Relaxed surfaces of HgIn2Te4 (P-42m)

Miller indices refer to the conventional cell with roughly a = 6.2 Å, c = 6.2 Å. A slab's termination, or an adsorbate's site, needn't be the most stable one. Unless it was free, the lattice is the bulk crystal's, which may come from another functional.

A (001) slab (4 Hg, 8 In and 16 Te atoms), relaxed in r2SCAN+rVV10:
28
Lattice="6.2281 0 0 0 12.4562 0 0 0 27.0522" pbc="T T F"
Hg 0 0 8.441
Te 1.593 4.633 8.522
Te 4.635 7.823 8.522
Te 4.335 1.866 8.592
Te 1.893 10.59 8.592
In 3.114 6.228 10.217
In 0 3.319 10.317
In 0 9.138 10.317
In 3.114 0 10.42
Te 1.605 1.708 12.027
Te 4.623 10.748 12.027
Te 4.431 4.525 12.086
Te 1.797 7.931 12.086
Hg 0 6.228 13.379
Hg 0 0 13.674
Te 4.431 1.703 14.966
Te 1.605 4.52 15.025
Te 4.623 7.936 15.025
Te 1.797 10.753 14.966
In 3.114 6.228 16.632
In 0 2.91 16.735
In 0 9.547 16.735
In 3.114 0 16.835
Te 1.593 1.595 18.531
Te 4.335 4.362 18.46
Te 1.893 8.094 18.46
Te 4.635 10.861 18.531
Hg 0 6.228 18.611

A (001) slab (2 Hg, 4 In and 8 Te atoms), relaxed in r2SCAN+rVV10 with the first 7 atoms held:
14
Lattice="6.2281 0 0 0 6.2281 0 0 0 25.6082" pbc="T T F"
In 3.114 0 10.348
In 0 3.114 10.348
Te 4.507 1.721 12.082
Te 1.721 4.507 12.082
Hg 0 0 13.526
Te 1.721 1.721 14.97
Te 4.507 4.507 14.97
Hg 0 0 8.286
Te 1.945 1.945 8.542
Te 4.283 4.283 8.542
In 3.114 0 16.768
In 0 3.114 16.768
Te 4.727 1.501 18.443
Te 1.501 4.727 18.443

A (101) slab (8 Hg, 16 In and 32 Te atoms), relaxed in r2SCAN+rVV10:
56
Lattice="6.2281 0 0 0 17.7977 0 0 0 32.1658" pbc="T T F"
Te 1.525 13.418 7.048
Te 1.884 0.431 7.052
In 2.675 15.765 7.787
Te 4.692 6.797 8.789
Hg 0.072 0.167 9.101
Te 4.484 2.419 9.134
Te 4.498 11.241 9.16
In 0.012 13.449 9.352
Te 4.639 15.752 9.778
In 5.901 4.676 9.914
Hg 5.913 8.925 9.928
Te 1.637 0.017 11.613
In 3.124 2.352 11.605
Te 1.861 4.9 11.588
In 3.149 11.38 11.618
Te 1.713 13.767 11.597
Te 1.813 8.887 11.673
Te 4.592 6.956 13.586
Te 4.495 15.863 13.672
Hg 0.1 4.71 13.844
In 0.012 0.266 13.867
In 0.07 9.178 13.877
Hg 0.024 13.661 13.861
Te 4.544 2.511 14.042
Te 4.558 11.378 14.059
In 3.174 6.982 16.024
Te 1.764 0.535 16.063
Te 1.764 4.548 16.103
Te 1.773 9.42 16.083
Te 1.773 13.461 16.083
In 3.174 15.899 16.141
Te 4.544 2.572 18.124
Te 4.558 11.502 18.107
Hg 0.1 0.373 18.322
In 0.012 4.817 18.299
Hg 0.024 9.22 18.305
In 0.07 13.702 18.288
Te 4.495 7.017 18.494
Te 4.592 15.925 18.579
In 3.149 11.5 20.548
Te 1.813 13.993 20.492
Te 1.861 0.183 20.578
In 3.124 2.731 20.56
Te 1.637 5.066 20.553
Te 1.713 9.113 20.569
Hg 5.913 13.955 22.237
In 5.901 0.407 22.252
Te 4.639 7.129 22.388
In 0.012 9.432 22.814
Te 4.484 2.664 23.032
Te 4.498 11.639 23.005
Hg 0.072 4.916 23.065
Te 4.692 16.084 23.377
In 2.675 7.116 24.379
Te 1.884 4.652 25.114
Te 1.525 9.463 25.118
